Relaxed surfaces of LaC2 (I4/mmm)

Miller indices refer to the conventional cell with roughly a = 3.9 Å, c = 6.6 Å. A slab's termination, or an adsorbate's site, needn't be the most stable one. Unless it was free, the lattice is the bulk crystal's, which may come from another functional.

A (110) slab (12 C and 6 La atoms), relaxed in r2SCAN+rVV10:
18
Lattice="4.3036 0 0 -0.7051 4.2455 0 0 0 29.5535" pbc="T T F"
C 2.288 1.708 7.786
C 1.311 2.537 7.786
La 0 0 7.949
C 3.809 0.419 10.597
La 1.799 2.123 10.635
C -0.21 3.826 10.597
La 0 0 13.374
C 2.29 1.706 13.394
C 1.308 2.539 13.394
C 3.812 0.416 16.159
La 1.799 2.123 16.18
C -0.214 3.829 16.159
La 0 0 18.918
C 2.294 1.703 18.957
C 1.304 2.542 18.957
La 1.799 2.123 21.605
C 3.815 0.414 21.767
C -0.216 3.831 21.767
